Relaxed point defects in AgAl5S8 (F-43m)

Each is one defect in a periodic cell, named by the atoms that it adds and removes. Nearby atoms may have rearranged, and its site needn't be the most stable one. Unless it was free, the lattice is the bulk crystal's, which may come from another functional.

Al in place of one S atom (Ag4Al21S31, charge +3), loosely relaxed in r2SCAN+rVV10:
56
Lattice="0 10.092 0 -10.092 0 0 0 0 10.092" pbc="T T T"
S -6.19 1.151 1.193
S -8.942 3.902 1.192
S -1.283 1.235 1.298
Al -1.284 3.532 1.335
S -3.616 3.653 1.346
S -1.216 6.369 1.341
S -6.438 6.477 1.344
S -8.856 8.809 1.297
Al -6.558 8.809 1.332
S -3.721 8.875 1.339
Al -3.641 1.316 1.366
Al -8.775 6.451 1.365
Al -7.561 2.531 2.54
Al -2.525 7.567 2.821
S -1.364 3.651 3.648
S -6.44 8.728 3.645
Al -1.272 1.322 3.686
S -3.612 1.379 3.678
Al -3.721 3.695 3.7
Al -6.396 6.371 3.699
S -8.712 6.479 3.677
Al -8.769 8.819 3.686
S -8.895 1.197 3.905
S -6.213 3.879 3.88
S -3.911 6.181 3.932
S -1.125 8.966 3.936
Ag -5.083 0.043 5.006
Ag -10.043 5.006 5.005
S -1.147 1.199 6.266
S -3.84 3.909 6.282
S -6.182 6.25 6.283
Al -3.702 6.391 6.323
S -1.329 6.525 6.321
S -3.567 8.763 6.327
S -8.892 8.944 6.266
Al -1.205 8.887 6.337
Al -8.721 1.367 6.417
Al -6.354 3.736 6.425
S -6.393 1.393 6.497
S -8.697 3.696 6.498
Al -2.557 2.479 7.545
Al -7.613 7.534 7.546
Al -1.148 5.994 8.443
Al -4.085 8.943 8.454
S -8.758 1.328 8.773
Al -6.417 1.372 8.838
Al -8.714 3.67 8.84
S -6.388 3.7 8.785
S -3.462 6.621 8.797
S -3.866 1.125 8.94
S -1.196 3.776 8.933
S -8.97 6.225 8.941
S -6.31 8.892 8.932
Ag -0.358 9.734 9.437
Ag -4.916 5.176 10.069
Al -1.98 8.107 10.085

Al in place of one S atom (Ag4Al21S31, charge +5), loosely relaxed in r2SCAN+rVV10:
56
Lattice="0 10.092 0 -10.092 0 0 0 0 10.092" pbc="T T T"
Al -1.951 8.14 0.321
S -6.198 1.126 1.183
S -8.964 3.891 1.183
S -1.425 1.305 1.289
Al -1.362 3.643 1.293
S -3.69 3.692 1.324
S -6.398 6.399 1.324
S -8.785 8.665 1.289
Al -6.448 8.728 1.295
Al -3.773 1.363 1.405
Al -8.729 6.317 1.405
S -1.198 6.34 1.479
S -3.751 8.892 1.48
Al -7.567 2.523 2.546
Al -2.565 7.524 2.919
S -1.384 3.659 3.611
S -6.431 8.706 3.612
S -3.627 1.399 3.707
Al -1.279 1.353 3.705
Al -3.756 3.692 3.694
Al -6.399 6.334 3.695
S -8.692 6.464 3.707
Al -8.738 8.811 3.705
S -1.092 8.999 3.796
S -8.91 1.18 3.886
S -6.238 3.852 3.898
S -3.969 6.121 3.897
Ag -5.157 0.081 4.984
Ag -10.01 4.933 4.983
Al -1.228 8.862 6.057
Al -3.737 6.352 6.2
S -1.363 6.51 6.193
S -3.58 8.726 6.192
S -1.155 1.151 6.278
S -3.846 3.908 6.29
S -6.181 6.244 6.291
S -8.939 8.936 6.278
Al -8.745 1.347 6.434
Al -6.365 3.726 6.425
S -6.418 1.38 6.53
S -8.71 3.673 6.53
Al -2.576 2.461 7.532
Al -7.629 7.516 7.532
Al -1.101 5.902 8.275
Al -4.188 8.989 8.273
S -8.735 1.356 8.82
S -6.341 3.751 8.786
S -3.833 1.06 8.927
Al -6.398 1.415 8.86
Al -8.676 3.693 8.859
S -1.229 3.764 8.911
S -9.029 6.258 8.927
S -3.178 6.913 8.903
S -6.325 8.861 8.912
Ag -4.765 5.325 9.922
Ag -0.172 9.919 9.95

Al in place of one S atom (Ag4Al21S31, charge -1), loosely relaxed in r2SCAN+rVV10:
56
Lattice="0 10.092 0 -10.092 0 0 0 0 10.092" pbc="T T T"
Ag -0.004 10.09 0.102
S -6.258 1.096 1.095
S -8.999 3.832 1.086
S -1.14 6.244 1.183
S -3.846 8.954 1.186
Al -3.784 1.385 1.326
Al -1.346 3.723 1.287
Al -8.708 6.307 1.317
S -6.364 6.43 1.335
Al -6.372 8.748 1.284
S -1.448 1.378 1.408
S -3.669 3.73 1.36
S -8.716 8.644 1.407
Al -7.68 2.417 2.432
Al -2.447 7.642 2.479
S -1.331 3.697 3.64
S -6.392 8.748 3.636
Al -1.367 1.344 3.742
S -3.766 1.549 3.665
Al -3.629 3.961 3.71
S -8.544 6.319 3.654
Al -6.122 6.447 3.681
Al -8.744 8.717 3.741
S -9.004 1.081 3.849
S -3.708 6.379 3.873
S -1.169 8.922 3.865
Al -6.337 3.787 3.959
Ag -4.985 0.029 5.028
Ag -10.057 5.111 5.036
S -1.222 1.16 6.217
S -3.783 3.918 6.249
S -6.17 6.306 6.248
S -8.93 8.867 6.216
Al -8.809 1.281 6.368
Al -6.465 3.605 6.394
Al -3.717 6.384 6.448
S -1.366 6.44 6.446
S -3.651 8.732 6.449
Al -1.326 8.764 6.385
S -6.488 1.221 6.494
S -8.86 3.601 6.49
Al -2.526 2.556 7.556
Al -7.53 7.562 7.552
S -8.772 1.319 8.715
S -6.481 3.606 8.705
S -1.351 8.74 8.726
Al -6.432 1.249 8.776
Al -8.84 3.66 8.771
Al -1.281 6.399 8.781
S -3.616 6.477 8.763
Al -3.692 8.813 8.786
S -3.87 1.201 8.908
S -1.227 3.878 8.927
S -8.892 6.221 8.901
S -6.215 8.869 8.926
Ag -5.052 5.027 9.977

Al in place of one S atom (Ag4Al21S31, charge -3), loosely relaxed in r2SCAN+rVV10:
56
Lattice="0 10.092 0 -10.092 0 0 0 0 10.092" pbc="T T T"
S -6.218 1.119 1.122
S -8.972 3.871 1.124
S -1.202 6.246 1.162
S -3.846 8.889 1.161
Al -3.703 1.297 1.3
S -3.598 3.619 1.273
Al -1.307 3.699 1.295
Al -8.795 6.389 1.298
S -6.472 6.493 1.268
Al -6.392 8.784 1.294
S -1.359 1.353 1.366
S -8.739 8.732 1.365
Al -7.555 2.535 2.527
Al -2.501 7.59 2.57
S -3.595 1.246 3.617
S -1.392 3.625 3.647
S -8.841 6.495 3.613
S -6.465 8.698 3.646
Al -1.298 1.279 3.708
Al -3.735 3.641 3.689
Al -6.442 6.355 3.678
Al -8.811 8.791 3.708
S -8.965 1.125 3.868
Al -6.151 3.94 3.935
S -3.757 6.335 3.887
S -1.155 8.935 3.891
Ag -0.009 5.036 5.021
Ag -5.057 10.08 5.024
S -1.173 1.164 6.258
S -8.926 8.916 6.258
Al -8.763 1.327 6.372
Al -6.393 3.704 6.363
S -3.727 3.872 6.364
S -6.217 6.362 6.365
Al -3.727 6.364 6.351
S -1.365 6.439 6.44
S -3.651 8.726 6.44
Al -1.317 8.772 6.386
S -6.439 1.288 6.488
S -8.806 3.651 6.49
Al -2.473 2.551 7.608
Al -7.538 7.618 7.608
S -8.71 1.381 8.711
S -6.442 3.649 8.711
S -3.655 6.435 8.71
S -1.381 8.709 8.721
Al -6.373 1.299 8.782
Al -8.793 3.717 8.785
Al -1.329 6.374 8.772
Al -3.715 8.761 8.772
S -3.832 1.155 8.906
S -1.149 3.874 8.938
S -8.936 6.259 8.905
S -6.216 8.943 8.937
Ag -10.081 0.012 10.05
Ag -5.041 5.047 10.087

Al in place of one S atom (Ag4Al21S31, charge +2, atomic moments summing to 0.4 μB), loosely relaxed in r2SCAN+rVV10:
56
Lattice="0 10.092 0 -10.092 0 0 0 0 10.092" pbc="T T T"
Ag -5.013 5.153 0.006
S -6.23 1.207 1.214
S -8.951 3.916 1.203
S -3.904 8.954 1.241
S -1.329 1.306 1.281
S -8.835 8.83 1.308
Al -3.693 1.352 1.363
Al -1.331 3.648 1.35
S -3.655 3.698 1.383
S -1.213 6.323 1.397
Al -8.779 6.489 1.405
S -6.453 6.492 1.393
Al -6.477 8.837 1.378
Al -7.578 2.552 2.556
Al -2.598 7.651 2.673
Al -1.307 1.334 3.654
S -3.646 1.413 3.687
Al -3.742 3.744 3.731
S -1.382 3.659 3.666
Al -6.382 6.423 3.734
S -8.709 6.505 3.712
Al -8.802 8.849 3.674
S -6.471 8.775 3.701
S -8.927 1.224 3.91
S -6.242 3.902 3.905
S -3.924 6.271 3.931
S -1.193 9.007 3.895
Ag -9.982 4.951 4.997
Ag -5.008 0.008 5.066
S -1.375 6.535 6.161
S -1.163 1.208 6.262
S -3.85 3.922 6.273
S -6.181 6.268 6.271
S -8.929 8.943 6.263
Al -1.263 8.9 6.334
Al -8.759 1.336 6.443
Al -6.349 3.724 6.43
Al -3.737 6.451 6.406
S -6.43 1.382 6.473
S -3.575 8.814 6.53
S -8.703 3.675 6.554
Al -2.573 2.482 7.547
Al -7.529 7.612 7.539
Al -0.677 5.792 8.092
S -8.79 1.251 8.804
Al -6.418 1.306 8.818
S -6.37 3.625 8.787
S -3.612 6.595 8.775
Al -3.959 8.904 8.799
Al -8.669 3.55 8.907
S -1.164 3.752 8.91
S -8.694 6.184 8.924
S -3.88 1.19 8.957
S -6.289 8.956 8.951
Ag -0.582 9.736 9.48
Al -1.651 7.566 9.594

Al in place of one S atom (Ag4Al21S31, charge +4, atomic moments summing to 0.5 μB), loosely relaxed in r2SCAN+rVV10:
56
Lattice="0 10.092 0 -10.092 0 0 0 0 10.092" pbc="T T T"
Al -1.972 8.119 0.101
S -6.189 1.14 1.189
S -8.95 3.901 1.189
S -1.351 1.281 1.306
Al -1.322 3.597 1.325
S -3.651 3.674 1.343
S -6.417 6.439 1.343
S -8.81 8.74 1.305
Al -6.494 8.768 1.325
Al -3.704 1.342 1.388
Al -8.749 6.387 1.387
S -1.211 6.351 1.372
S -3.74 8.88 1.372
Al -7.562 2.529 2.543
Al -2.554 7.536 2.834
S -1.372 3.67 3.64
S -6.421 8.718 3.64
S -3.614 1.39 3.695
Al -1.272 1.351 3.694
Al -3.736 3.697 3.705
Al -6.393 6.354 3.705
S -8.701 6.476 3.695
Al -8.74 8.818 3.694
S -1.112 8.979 3.827
S -8.9 1.19 3.897
S -6.223 3.867 3.893
S -3.931 6.159 3.929
Ag -5.105 0.064 5.005
Ag -10.026 4.985 5.005
Al -1.22 8.87 6.117
S -1.148 1.168 6.27
S -3.844 3.911 6.289
S -6.179 6.246 6.289
Al -3.71 6.38 6.29
S -1.336 6.527 6.277
S -3.563 8.755 6.277
S -8.922 8.942 6.27
Al -8.731 1.359 6.426
Al -6.362 3.728 6.422
S -6.403 1.385 6.512
S -8.705 3.687 6.512
Al -2.569 2.463 7.534
Al -7.627 7.521 7.534
Al -1.133 5.935 8.379
Al -4.155 8.957 8.378
S -8.745 1.345 8.79
Al -6.41 1.394 8.849
Al -8.696 3.68 8.849
S -6.365 3.725 8.782
S -3.373 6.718 8.823
S -3.849 1.09 8.937
S -1.211 3.756 8.923
S -9 6.241 8.938
S -6.334 8.88 8.923
Ag -0.25 9.842 9.757
Ag -4.863 5.227 10.01

Al in place of one S atom (Ag4Al21S31, charge -2, atomic moments summing to 0.4 μB), loosely relaxed in r2SCAN+rVV10:
56
Lattice="0 10.092 0 -10.092 0 0 0 0 10.092" pbc="T T T"
Ag -10.09 0.002 0.009
S -6.233 1.108 1.111
S -8.983 3.858 1.11
S -1.174 6.245 1.175
S -3.845 8.917 1.175
Al -3.733 1.337 1.318
S -3.633 3.671 1.325
Al -1.325 3.71 1.291
Al -8.755 6.359 1.315
S -6.421 6.459 1.318
Al -6.381 8.766 1.29
S -1.393 1.366 1.376
S -8.726 8.698 1.375
Al -7.617 2.474 2.48
Al -2.479 7.611 2.529
S -3.652 1.39 3.646
S -1.359 3.662 3.642
S -8.703 6.439 3.643
S -6.427 8.728 3.641
Al -1.328 1.306 3.718
Al -3.685 3.804 3.702
Al -6.286 6.401 3.694
Al -8.784 8.762 3.717
S -8.987 1.103 3.859
Al -6.235 3.858 3.944
S -3.748 6.342 3.876
S -1.166 8.925 3.875
Ag -5.021 0.016 5.023
Ag -10.072 5.071 5.024
S -1.194 1.157 6.24
S -8.933 8.896 6.24
S -3.755 3.885 6.296
S -6.205 6.334 6.297
Al -8.786 1.304 6.378
Al -6.434 3.654 6.378
Al -3.723 6.369 6.391
S -1.367 6.434 6.437
S -3.656 8.725 6.438
Al -1.326 8.764 6.383
S -6.463 1.254 6.495
S -8.835 3.627 6.495
Al -2.496 2.551 7.577
Al -7.539 7.593 7.576
S -8.732 1.359 8.718
S -6.456 3.634 8.709
S -3.642 6.449 8.73
S -1.374 8.716 8.722
Al -6.394 1.279 8.783
Al -8.811 3.697 8.783
Al -1.31 6.38 8.772
Al -3.71 8.781 8.773
S -3.847 1.179 8.908
S -1.19 3.877 8.932
S -8.913 6.243 8.907
S -6.213 8.901 8.931
Ag -5.046 5.042 10.052

Al in place of one Ag atom (Ag3Al21S32, charge +2), loosely relaxed in r2SCAN+rVV10:
56
Lattice="0 10.092 0 -10.092 0 0 0 0 10.092" pbc="T T T"
S -6.226 1.174 1.175
S -8.911 3.86 1.175
S -1.175 6.224 1.173
S -3.863 8.91 1.173
Al -3.742 1.296 1.29
S -1.287 1.287 1.285
S -3.628 3.624 1.344
Al -1.298 3.74 1.296
Al -8.789 6.344 1.291
S -6.46 6.456 1.345
S -8.798 8.798 1.286
Al -6.344 8.786 1.298
Al -7.548 2.539 2.537
Al -2.539 7.547 2.536
S -3.616 1.349 3.614
S -1.346 3.624 3.627
S -8.737 6.469 3.615
S -6.461 8.74 3.628
Al -1.292 1.295 3.741
Al -3.699 3.7 3.697
Al -6.386 6.386 3.698
Al -8.79 8.793 3.741
S -8.91 1.175 3.862
S -6.218 3.867 3.867
S -3.869 6.217 3.867
S -1.176 8.909 3.861
Ag -5.029 0.019 5.028
Ag -10.069 5.055 5.028
S -1.177 1.174 6.224
S -3.869 3.867 6.218
S -6.219 6.216 6.216
S -8.91 8.909 6.224
Al -8.792 1.292 6.345
Al -1.298 8.786 6.345
Al -6.389 3.696 6.388
Al -3.699 6.385 6.384
S -6.463 1.342 6.461
S -8.745 3.622 6.46
S -1.347 6.456 6.459
S -3.629 8.738 6.458
Al -2.539 2.537 7.546
Al -7.547 7.546 7.545
S -6.464 3.622 8.743
S -3.617 6.468 8.736
S -8.794 1.292 8.792
Al -6.348 1.293 8.791
Al -8.794 3.74 8.79
Al -1.292 6.347 8.789
Al -3.744 8.792 8.786
S -1.287 8.799 8.797
S -3.865 1.175 8.909
S -1.177 3.861 8.909
S -8.911 6.222 8.909
S -6.224 8.909 8.909
Al -10.083 0.001 10.082
Ag -5.03 5.054 10.067

One Ag vacancy (Ag7Al40S64, charge -1), relaxed in r2SCAN+rVV10:
111
Lattice="-10.092 0 10.092 0 10.092 10.092 -10.092 10.092 0" pbc="T T T"
Ag -5.048 5.03 0.019
S -1.275 1.266 1.276
S -8.829 8.82 1.268
S -3.646 3.64 1.372
S -6.451 6.445 1.364
S -1.371 3.642 3.647
S -8.736 6.445 3.649
S -6.457 8.727 3.643
Al -8.793 8.783 3.609
Al -11.409 11.398 3.616
S -3.655 1.362 3.653
Al -3.713 3.705 3.714
Al -6.393 6.385 3.709
S -6.234 3.863 3.87
S -3.871 6.225 3.871
S -11.278 8.909 3.871
S -8.916 11.271 3.868
Ag -10.077 5.027 5.052
Ag -15.142 10.088 5.055
Ag -5.047 10.058 5.05
Ag -10.107 15.122 5.051
S -3.87 3.862 6.233
S -6.233 6.226 6.232
S -8.917 8.911 6.217
S -11.274 11.269 6.219
Al -6.391 3.703 6.391
S -11.47 6.423 6.43
Al -3.71 6.383 6.392
S -13.756 8.709 6.437
Al -11.409 8.772 6.383
Al -8.778 11.404 6.383
S -6.428 11.464 6.428
S -8.715 13.751 6.434
S -6.451 1.359 6.451
S -8.732 3.636 6.46
S -1.365 6.444 6.45
S -3.643 8.726 6.459
Al -7.587 7.579 7.587
Al -12.607 12.599 7.586
S -6.458 3.638 8.732
S -13.761 6.424 8.72
S -3.651 6.444 8.734
S -11.475 8.711 8.717
S -8.72 11.467 8.719
S -6.433 13.753 8.716
S -8.828 1.259 8.83
Al -8.794 3.594 8.795
Al -11.411 6.377 8.78
Al -13.809 8.773 8.783
Al -3.61 8.781 8.793
S -1.269 8.818 8.829
Al -16.587 11.392 8.79
Al -6.384 11.405 8.778
Al -8.78 13.802 8.78
Al -11.405 16.571 8.788
S -11.279 3.863 8.916
S -8.917 6.208 8.917
S -16.321 8.907 8.914
S -6.218 8.911 8.917
S -13.978 11.269 8.918
S -3.868 11.27 8.917
S -11.274 13.967 8.917
S -8.915 16.316 8.915
Ag -10.094 10.076 10.097
Ag -15.14 15.117 10.081
S -8.915 3.863 11.278
S -11.276 6.215 11.275
S -13.972 8.91 11.275
S -3.871 8.908 11.278
S -16.322 11.271 11.277
S -6.22 11.269 11.274
S -8.917 13.967 11.273
S -11.277 16.314 11.276
Al -11.404 3.609 11.404
Al -8.78 6.376 11.411
Al -16.579 8.782 11.4
Al -6.383 8.773 11.41
Al -13.807 11.403 11.413
Al -3.616 11.397 11.408
Al -11.411 13.801 11.411
Al -8.789 16.573 11.403
S -6.43 6.423 11.47
S -8.717 8.71 11.477
S -11.471 11.464 11.471
S -13.758 13.75 11.477
Al -12.607 7.578 12.608
Al -17.668 12.608 12.616
Al -7.587 12.599 12.607
Al -12.615 17.66 12.615
S -8.721 6.424 13.761
S -6.435 8.711 13.757
Al -8.782 8.774 13.81
Al -11.413 11.404 13.808
S -13.762 11.465 13.762
Al -13.812 13.803 13.813
S -11.475 13.752 13.759
Al -16.475 16.466 13.809
S -11.276 8.91 13.973
S -8.917 11.269 13.979
S -16.325 13.953 13.959
S -13.96 16.318 13.96
S -8.913 8.907 16.321
S -11.277 11.271 16.323
S -13.959 13.953 16.324
S -16.324 16.318 16.323
Al -16.471 13.803 16.471
Al -13.809 16.465 16.474
Al -11.4 8.781 16.579
Al -8.79 11.391 16.588
Al -12.615 12.608 17.668
Al -17.667 17.66 17.668
